Relaxed point defects in MgCdSi2P4 (I-4)

Each is one defect in a periodic cell, named by the atoms that it adds and removes. Nearby atoms may have rearranged, and its site needn't be the most stable one. Unless it was free, the lattice is the bulk crystal's, which may come from another functional.

Ir in place of one Si atom (Cd6IrMg6P24Si11, charge -1), loosely relaxed in r2SCAN:
48
Lattice="-8.5529 2.851 -5.1773 -2.851 8.5529 5.1773 2.851 8.5529 -5.1773" pbc="T T T"
Mg -5.713 11.423 -10.321
Cd -5.591 8.52 -7.825
Cd -5.72 14.26 -7.686
P -7.109 6.896 -6.497
P -4.229 10.222 -6.447
P -7.167 12.539 -6.426
Si -5.735 5.641 -5.214
Mg -2.83 8.507 -5.232
Si -5.723 11.347 -5.164
Mg -8.489 14.262 -5.12
Mg -2.94 14.254 -5.083
P -4.543 7.11 -3.959
P -6.902 4.27 -3.856
P 1.204 7.133 -3.862
P -6.908 9.893 -3.919
P -1.169 9.937 -3.92
P -4.665 12.847 -3.892
P -6.732 15.613 -3.899
Cd -2.898 11.415 -2.67
Si -5.692 2.876 -2.568
Cd -2.875 5.69 -2.613
Si -5.703 8.513 -2.623
Si -0.008 8.535 -2.582
Cd -8.676 11.281 -2.609
Si -0.022 14.235 -2.563
Ir -5.677 14.251 -2.402
P -7.26 12.964 -1.395
P -4.122 15.546 -1.365
P -7.1 7.4 -1.255
P -1.427 7.359 -1.283
P -4.296 9.707 -1.314
P -1.417 13.03 -1.272
P -1.35 1.756 -1.241
P -4.31 4.066 -1.227
P -10.06 9.692 -1.214
Mg -5.696 11.446 -0.101
Si -2.859 2.869 0.01
Mg -0.02 5.657 -0.032
Si -2.867 8.547 -0.027
Si -8.53 8.584 0.033
Si -2.806 14.299 -0.022
P -4.019 12.839 1.22
P -1.689 4.287 1.305
P -4.021 7.108 1.281
P -1.702 9.999 1.253
P -7.352 10.072 1.267
Cd -5.597 8.698 2.579
Si -2.842 11.448 2.554

Ir in place of one Si atom (Cd6IrMg6P24Si11, charge +1), loosely relaxed in r2SCAN:
48
Lattice="-8.5529 2.851 -5.1773 -2.851 8.5529 5.1773 2.851 8.5529 -5.1773" pbc="T T T"
Cd -5.732 8.561 -7.779
Cd -5.713 14.253 -7.761
P -4.254 10.217 -6.483
P -7.167 12.569 -6.462
P -7.137 6.888 -6.448
Mg -2.885 8.541 -5.198
Si -5.73 11.369 -5.227
Si -0.009 11.402 -5.181
Si -5.724 5.731 -5.142
P -6.874 4.25 -3.905
P -4.526 7.147 -3.887
P 1.156 7.149 -3.925
P -1.177 9.925 -3.942
P -6.861 9.953 -3.899
P -4.551 12.804 -3.93
P -6.846 15.691 -3.922
Si -5.697 2.859 -2.592
Cd -2.856 5.702 -2.57
Si -0.022 8.538 -2.59
Si -5.681 8.561 -2.581
Cd -8.554 11.387 -2.605
Cd -2.82 11.376 -2.609
Ir -5.705 14.241 -2.611
Si 0.001 14.248 -2.592
P -1.404 1.682 -1.258
P -4.301 4.028 -1.26
P -7.102 7.382 -1.293
P -1.41 7.374 -1.26
P -10.006 9.732 -1.276
P -4.276 9.735 -1.267
P -7.121 13.106 -1.265
P -1.406 13.065 -1.281
P -4.285 15.389 -1.294
Mg -0.001 0.002 -0.001
Mg -5.697 5.725 0.003
Mg -0.009 5.699 0.017
Si -8.525 8.583 -0.046
Si -2.846 8.552 0.007
Mg -5.669 11.401 -0.001
Mg -0.011 11.377 0.013
Si -2.833 14.21 0.028
P -1.693 4.283 1.278
P -4.02 7.11 1.285
P -7.377 10.01 1.268
P -1.685 9.997 1.297
P -4.023 12.803 1.299
Cd -5.687 8.587 2.575
Si -2.849 11.399 2.607

Ir in place of one Si atom (Cd6IrMg6P24Si11, charge -3), loosely relaxed in r2SCAN:
48
Lattice="-8.5529 2.851 -5.1773 -2.851 8.5529 5.1773 2.851 8.5529 -5.1773" pbc="T T T"
Mg -5.731 11.427 -10.27
Cd -5.537 8.373 -7.931
Si -2.843 11.377 -7.735
Cd -5.73 14.285 -7.672
P -4.237 10.113 -6.513
P -7.155 12.504 -6.458
P -7.057 6.863 -6.423
Mg -8.535 8.528 -5.188
Si -5.669 11.302 -5.245
Mg -2.989 14.289 -5.154
Si -5.632 5.615 -5.142
Mg -2.831 8.592 -5.077
Si 0.004 11.429 -5.143
P -4.711 12.861 -4.057
P -6.719 15.58 -4.145
P -4.542 7.152 -3.872
P -6.893 9.951 -3.913
P -6.882 4.269 -3.816
P 1.18 7.101 -3.839
P -1.169 10.026 -3.823
Cd -2.996 11.552 -2.699
Cd -2.877 5.688 -2.573
Si -0.015 8.537 -2.591
Si -5.703 8.581 -2.596
Cd -8.49 11.502 -2.562
Ir -5.725 14.262 -2.568
Si -0.058 14.31 -2.571
Cd -2.908 17.071 -2.458
P -1.426 7.379 -1.253
P -7.133 7.487 -1.281
P -4.277 9.778 -1.292
P -10.062 9.861 -1.333
P -1.484 13.125 -1.272
P -1.389 1.706 -1.234
P -4.323 4.037 -1.202
P -7.027 12.99 -1.154
P -4.385 15.5 -1.161
Si -8.635 8.663 -0.051
Mg 0.026 11.434 -0.086
Si -2.872 8.586 0
Si -2.922 14.334 0.02
Mg -5.682 11.377 0.102
P -1.696 4.336 1.319
P -4.082 7.147 1.264
P -7.383 9.984 1.31
P -1.665 10.03 1.258
P -3.995 12.813 1.338
Si -2.804 11.417 2.629

Ir in place of one Si atom (Cd6IrMg6P24Si11, charge -2, atomic moments summing to 0.5 μB), loosely relaxed in r2SCAN:
48
Lattice="-8.5529 2.851 -5.1773 -2.851 8.5529 5.1773 2.851 8.5529 -5.1773" pbc="T T T"
Mg -5.721 11.413 -10.284
Cd -5.575 8.404 -7.877
Si -2.843 11.375 -7.75
Cd -5.721 14.272 -7.709
P -4.242 10.137 -6.497
P -7.163 12.531 -6.466
P -7.088 6.863 -6.421
Si -5.698 11.32 -5.259
Si -5.649 5.636 -5.156
Mg -8.546 8.541 -5.183
Si 0.001 11.42 -5.15
Mg -2.933 14.268 -5.171
Si -5.763 17.135 -5.198
Mg -2.859 8.613 -5.05
P -4.686 12.853 -4.06
P -6.778 15.545 -4.053
P -4.556 7.153 -3.871
P -6.898 9.961 -3.911
P -6.874 4.258 -3.844
P 1.195 7.116 -3.816
P -1.174 10.029 -3.824
Cd -2.979 11.537 -2.67
Cd -2.873 5.703 -2.577
Si -0.023 8.546 -2.583
Si -5.717 8.581 -2.592
Si -0.047 14.286 -2.573
Cd -8.541 11.46 -2.54
Ir -5.583 14.293 -2.549
Cd -2.895 17.107 -2.512
P -7.124 7.441 -1.28
P -1.431 7.386 -1.252
P -10.048 9.784 -1.288
P -4.294 9.77 -1.284
P -7.063 13.071 -1.268
P -1.477 13.12 -1.267
P -1.391 1.698 -1.237
P -4.308 4.024 -1.235
P -4.317 15.565 -1.096
Mg -0.006 11.415 -0.073
Si -2.88 8.581 0.003
Mg -5.709 11.429 0.031
Si -2.88 14.329 0.048
P -1.697 4.325 1.303
P -4.068 7.134 1.272
P -7.385 9.995 1.27
P -1.681 10.015 1.272
P -4.005 12.819 1.316
Si -2.824 11.418 2.621

Ir in place of one Si atom (Cd6IrMg6P24Si11, atomic moments summing to 0.6 μB), loosely relaxed in r2SCAN:
48
Lattice="-8.5529 2.851 -5.1773 -2.851 8.5529 5.1773 2.851 8.5529 -5.1773" pbc="T T T"
Cd -5.662 8.541 -7.808
Cd -5.723 14.262 -7.727
P -7.124 6.891 -6.481
P -4.243 10.224 -6.471
P -7.171 12.557 -6.45
Si -5.737 5.682 -5.182
Mg -2.858 8.531 -5.221
Mg 2.841 8.568 -5.166
Si -5.73 11.359 -5.206
Mg -8.533 14.247 -5.152
Mg -2.894 14.269 -5.136
P -6.899 4.263 -3.879
P -4.534 7.127 -3.936
P 1.181 7.145 -3.894
P -6.886 9.922 -3.919
P -1.175 9.935 -3.936
P -4.607 12.826 -3.926
P -6.799 15.655 -3.926
Si -5.697 2.872 -2.587
Cd -2.869 5.696 -2.6
Si -5.693 8.533 -2.613
Si -0.019 8.54 -2.591
Cd -8.619 11.333 -2.623
Cd -2.863 11.398 -2.645
Si -0.014 14.246 -2.581
Ir -5.699 14.248 -2.521
P -1.382 1.721 -1.259
P -7.104 7.395 -1.28
P -1.422 7.366 -1.279
P -4.29 9.72 -1.3
P -7.203 13.026 -1.332
P -1.416 13.052 -1.283
P -4.203 15.476 -1.333
P -4.308 4.049 -1.248
P -10.034 9.717 -1.25
Mg -5.684 11.423 -0.059
Si -2.861 2.862 -0.002
Mg -0.017 5.676 -0.017
Si -8.53 8.587 -0.014
Si -2.861 8.55 -0.019
Si -2.819 14.264 -0.003
P -4.023 12.827 1.247
P -1.695 4.291 1.287
P -4.023 7.111 1.278
P -7.368 10.044 1.261
P -1.7 10.001 1.266
Cd -5.647 8.645 2.569
Si -2.851 11.428 2.572

Ir in place of one Si atom (Cd6IrMg6P24Si11, charge +2, atomic moments summing to 0.6 μB), relaxed in r2SCAN:
48
Lattice="-8.5529 2.851 -5.1773 -2.851 8.5529 5.1773 2.851 8.5529 -5.1773" pbc="T T T"
Cd -5.755 8.574 -7.773
Cd -5.716 14.246 -7.771
P -7.143 6.892 -6.465
P -4.257 10.222 -6.497
P -7.166 12.579 -6.447
Mg -2.88 8.557 -5.217
Si -5.743 11.346 -5.231
Si -0.012 11.411 -5.179
Si -5.742 5.745 -5.142
P -6.874 4.253 -3.913
P -4.507 7.145 -3.909
P 1.15 7.167 -3.923
P -6.858 9.935 -3.891
P -1.172 9.923 -3.947
P -4.575 12.783 -3.906
P -6.827 15.706 -3.912
Si -5.698 2.871 -2.595
Cd -2.861 5.7 -2.563
Si -5.667 8.538 -2.583
Si -0.027 8.546 -2.576
Cd -8.568 11.355 -2.627
Cd -2.785 11.362 -2.586
Ir -5.707 14.24 -2.618
P -4.308 4.032 -1.256
P -7.097 7.366 -1.294
P -1.41 7.367 -1.258
P -10.004 9.73 -1.262
P -4.276 9.73 -1.274
P -7.135 13.128 -1.284
P -1.401 13.072 -1.282
P -4.274 15.367 -1.312
P -1.404 1.69 -1.245
Si -8.503 8.59 -0.056
Mg 0 0.005 0
Mg -5.684 5.722 0.021
Mg -0.017 5.692 0.018
Si -2.843 8.549 0.009
Mg -5.674 11.389 -0.014
Mg -0.022 11.376 0.029
Si -2.821 14.21 0.04
P -1.695 4.283 1.283
P -4.016 7.111 1.294
P -7.377 10.011 1.276
P -1.693 9.998 1.306
P -4.034 12.808 1.284
Si -2.841 5.697 2.591
Cd -5.667 8.618 2.56
Si -2.864 11.4 2.608

Ir in place of one Si atom (Cd6IrMg6P24Si11, charge +3), loosely relaxed in r2SCAN:
48
Lattice="-8.5529 2.851 -5.1773 -2.851 8.5529 5.1773 2.851 8.5529 -5.1773" pbc="T T T"
Cd -5.765 8.598 -7.789
Cd -5.713 14.246 -7.776
P -7.135 6.916 -6.48
P -4.257 10.236 -6.517
P -7.17 12.602 -6.439
Mg -8.549 2.871 -5.171
Mg -2.869 8.581 -5.245
Si -5.749 11.34 -5.246
Si -5.747 5.769 -5.15
Mg -8.581 14.236 -5.124
P -6.866 4.272 -3.924
P -4.491 7.164 -3.935
P 1.143 7.191 -3.925
P -6.851 9.938 -3.891
P -1.178 9.936 -3.945
P -4.597 12.765 -3.885
P -6.8 15.727 -3.901
Si -5.698 2.898 -2.598
Cd -2.873 5.711 -2.563
Si -5.65 8.537 -2.585
Si -0.033 8.56 -2.569
Cd -8.575 11.34 -2.637
Cd -2.764 11.366 -2.565
Ir -5.702 14.246 -2.622
P -7.088 7.368 -1.3
P -1.415 7.373 -1.256
P -4.274 9.738 -1.27
P -1.396 13.083 -1.274
P -7.144 13.151 -1.302
P -4.258 15.359 -1.335
P -1.398 1.719 -1.225
P -4.31 4.046 -1.249
P -9.994 9.74 -1.24
Si -8.476 8.607 -0.056
Si -2.865 2.879 0.014
Mg -5.678 5.723 0.041
Mg -0.021 5.696 0.017
Si -2.839 8.555 0.022
Mg -5.678 11.398 -0.021
Si -2.813 14.22 0.048
P -1.694 4.301 1.299
P -4.01 7.114 1.309
P -7.367 10.022 1.294
P -1.698 10.009 1.321
P -4.035 12.822 1.279
Si -2.828 5.708 2.614
Cd -5.634 8.656 2.56
Si -2.865 11.417 2.619
